Relaxed surfaces of NpB6O12 (R-3)

Miller indices refer to the conventional cell with roughly a = 11.2 Å, c = 5.8 Å. A slab's termination, or an adsorbate's site, needn't be the most stable one. Unless it was free, the lattice is the bulk crystal's, which may come from another functional.

A (10-11) slab (18 B, 3 Np and 36 O atoms, net moment 3 μB), relaxed in r2SCAN+rVV10:
57
Lattice="6.6969 0 0 -2.4837 6.2193 0 0 0 30.8268" pbc="T T F"
O 3.417 0.69 8.102
B 3.993 1.867 8.512
O 3.131 2.953 8.53
O 5.302 1.993 8.886
B 0.634 5.9 8.964
O -0.655 5.477 9.138
O 1.673 5.338 9.674
B -0.644 2.095 10.027
O 0.57 2.721 10.028
B -1.308 5.275 10.319
Np 2.458 3.575 10.357
O 4.359 4.389 10.445
O 3.292 1.831 11.068
O 5.64 1.505 11.208
O -0.964 6.004 11.419
B 4.38 1.212 11.639
O 2.131 4.266 12.256
O 4.182 0.362 12.683
B -1.198 5.643 12.71
O -0.678 4.46 13.15
B 1.962 5.32 13.117
O 0.602 0.267 13.543
O 4.373 3.086 14.134
B -1.028 3.503 14.051
O 1.992 5.043 14.452
O -0.032 2.906 14.78
O 2.683 1.72 15.031
B 3.605 2.718 15.202
Np 0.754 1.113 15.413
B 2.117 5.728 15.625
O 5.522 0.507 15.796
O -0.943 5.54 16.046
O 3.73 3.403 16.375
O 1.348 5.36 16.693
B 0.053 4.943 16.776
O 0.906 1.96 17.284
B 3.76 3.125 17.71
O -0.297 3.986 17.677
O 4.023 1.865 18.144
B 0.223 2.803 18.117
O 3.59 4.18 18.571
B 3.825 1.015 19.188
O -0.011 2.442 19.408
O 2.565 0.721 19.618
O 4.913 0.395 19.759
O 1.363 4.057 20.382
B 0.332 3.171 20.508
Np 3.264 4.871 20.47
B 2.153 0.131 20.8
O -1.545 5.725 20.799
O 4.049 3.107 21.153
O -0.321 2.969 21.689
O 2.904 0.234 21.941
B 5.087 2.546 21.863
B 4.212 0.36 22.315
O 2.591 5.493 22.296
O 4.788 1.536 22.725

A (3-1-21) slab (24 B, 4 Np and 48 O atoms, net moment 4 μB), relaxed in r2SCAN+rVV10:
76
Lattice="6.6969 0 0 -0.7542 10.1089 0 0 0 26.8111" pbc="T T F"
O 3.956 4.259 8.019
O 4.063 1.839 8.101
O 5.728 5.879 8.177
B 4.65 3.148 8.254
O 3.409 6.658 8.302
B 3.622 7.973 8.432
O 4.885 8.52 8.446
O 1.521 2.483 8.537
O 2.584 8.955 8.467
Np 2.49 0.73 8.621
O 5.952 2.988 8.631
B 4.375 5.577 8.565
B 0.523 3.445 8.762
O -0.035 9.965 8.751
B 0.061 5.81 9.048
O 0.891 4.695 9.083
B 5.597 9.251 9.308
O 0.388 6.834 9.907
O 4.394 5.324 10.064
O 2.657 0.868 10.632
O 5.346 9.337 10.627
B 0.352 6.886 11.273
O 5.64 1.409 11.38
B 6.215 0.189 11.6
O 3.467 7.337 11.727
O 0.595 3.033 11.8
B 5.983 2.655 11.862
O 2.259 4.696 11.941
O 1.132 7.792 11.932
B 3.001 0.603 11.951
Np 4.215 5.427 11.994
O 6.175 6.129 12.004
B 2.433 8.186 11.952
O 4.997 3.506 12.246
O 2.73 9.486 12.259
B 1.371 3.875 12.554
O -0.588 9.988 12.753
O 2.932 1.586 12.879
O 1.281 3.811 13.932
O 4.047 5.518 14.058
B 2.843 1.522 14.257
O 5.913 1.891 14.565
O 0.729 6.02 14.553
O 3.981 9.376 14.807
Np 5.941 10.079 14.817
O 1.955 0.701 14.87
B 4.927 2.742 14.949
B 1.213 4.794 14.86
B 1.026 7.32 14.859
O 2.327 7.714 14.879
O 3.618 2.364 15.011
O -0.008 8.169 15.084
B 4.695 5.207 15.211
O 5.27 3.988 15.431
B 3.107 8.619 15.538
O 1.556 4.529 16.179
O 4.81 6.169 16.184
O 6.516 0.073 16.747
O 3.071 8.672 16.904
B 4.559 6.255 17.503
O 3.322 0.702 17.728
B 3.398 9.696 17.763
B 3.69 1.952 18.049
O 3.494 5.541 18.06
O 4.959 2.409 18.18
Np 1.723 4.667 18.19
B 5.781 9.928 18.246
O 2.693 2.914 18.274
O 0.875 6.551 18.344
O 5.271 6.986 18.365
B -0.163 7.533 18.379
O 0.05 8.848 18.509
B 6.26 2.249 18.557
O 4.427 9.627 18.634
O 0.15 3.558 18.71
O 0.257 1.138 18.792

A (21-31) slab (24 B, 4 Np and 48 O atoms, net moment 4 μB), relaxed in r2SCAN+rVV10 with the first 32 atoms held:
76
Lattice="6.6969 0 0 0.7542 10.1089 0 0 0 29.5861" pbc="T T F"
O 5.546 0.358 12.228
O 6.994 8.21 12.31
O 2.692 3.713 12.627
O 0.932 5.965 12.577
B 4.256 0.45 12.664
O 4.259 6.805 12.774
Np 0.754 4.027 13.248
O 3.947 1.25 13.721
B 3.949 7.604 13.831
O 0.577 2.089 13.919
O 5.514 4.341 13.869
O 1.965 9.953 14.185
O 2.659 7.696 14.268
O 4.97 8.245 14.487
B 1.17 1.112 14.678
B 1.88 8.708 14.738
B 4.596 4.058 14.848
B 4.552 1.545 14.908
O 1.506 4.521 15.099
O 3.817 5.07 15.318
O 4.511 2.813 15.401
O 5.145 0.568 15.667
O 0.962 8.425 15.717
B 2.527 5.162 15.755
O 1.775 1.408 15.865
Np 5.722 8.739 16.338
O 2.217 5.962 16.812
B 1.465 2.207 16.922
O 5.544 6.801 17.009
O 3.784 9.053 16.959
O 6.178 4.556 17.276
O 0.175 2.299 17.358
B 6.121 8.999 8.405
O 4.802 9.241 8.437
O 6.97 10.108 8.391
O 6.564 7.72 8.609
O 2.201 8.053 8.663
B 1.083 7.54 9.21
O 2.172 0.767 9.39
B 6.459 0.561 9.593
O 6.066 1.797 9.914
Np 3.372 9.24 9.945
O 1.126 6.894 10.441
O 4.021 7.439 10.544
O 1.005 9.723 10.583
B 5.726 2.704 10.872
O 3.927 5.146 11.123
O 4.416 2.847 11.247
O 6.709 3.49 11.415
B 4.025 6.446 11.498
B 3.689 3.923 11.694
B 0.763 7.025 11.741
B 7.004 9.445 11.744
O 4.064 9.954 11.894
O 2.412 2.812 17.692
B 6.168 3.321 17.842
B 5.713 5.741 17.845
B 2.786 8.843 17.892
B 2.451 6.32 18.088
O 6.463 9.276 18.171
O 2.06 9.919 18.339
O 2.548 7.62 18.463
B 7.446 10.062 18.715
O 5.471 3.044 19.003
O 2.455 5.327 19.042
O 5.35 5.872 19.145
Np 3.104 3.526 19.641
O 6.353 0.86 19.672
B 5.959 2.096 19.993
O 3.549 1.891 20.196
B 5.393 5.226 20.376
O 4.274 4.714 20.923
O 6.608 5.046 20.978
O 1.674 3.525 21.149
O 6.203 2.659 21.195
B 0.355 3.767 21.181

A (11-20) slab (18 B, 3 Np and 36 O atoms, net moment 3 μB), relaxed in r2SCAN+rVV10 with the first 25 atoms held:
57
Lattice="5.8946 0 0 1.9649 6.4021 0 0 0 31.888" pbc="T T F"
O 4.951 3.956 12.319
O 1.021 2.762 12.866
B 5.632 3.113 13.149
B 4.193 0.088 13.194
O 2.909 0.439 13.478
O 6.838 5.648 14.025
O 5.075 2.664 14.32
B 2.228 5.577 14.47
B 2.228 0.737 14.623
O 2.784 4.339 14.667
O 0.944 0.316 14.785
O 2.784 1.526 15.597
Np 3.93 3.201 15.944
O 5.075 4.876 16.291
O 6.916 6.086 17.103
O 5.075 2.063 17.221
B 5.632 5.665 17.265
B 5.632 0.825 17.418
O 2.784 3.738 17.568
O 1.021 0.755 17.863
O 4.951 5.963 18.41
B 2.228 3.289 18.739
B 3.667 6.314 18.694
O 6.838 3.64 19.022
O 2.909 2.447 19.569
O 6.729 3.267 8.571
O 2.733 1.883 8.805
O 4.939 1.189 9
B 4.044 2.199 8.981
O 2.806 5.706 9.084
O 4.429 3.505 9.17
B 1.594 2.414 9.255
B 5.721 3.953 9.251
O 6.072 4.996 10.017
Np 7.706 6.298 10.407
O 1.12 2.02 10.575
O 3.022 2.851 11.633
B 1.711 2.556 11.717
O 2.984 5.207 11.815
B 3.645 4.037 11.941
O 4.738 0.573 12.021
B 4.214 2.365 19.947
O 3.121 5.829 19.867
O 4.876 1.195 20.073
B 6.148 3.846 20.171
O 4.838 3.551 20.255
O 6.74 4.382 21.313
Np 0.153 0.104 21.481
O 1.788 1.406 21.871
B 2.139 2.45 22.637
B 6.266 3.988 22.633
O 3.43 2.897 22.718
O 5.053 0.696 22.804
B 3.815 4.203 22.907
O 2.921 5.213 22.888
O 5.127 4.519 23.084
O 1.13 3.135 23.317
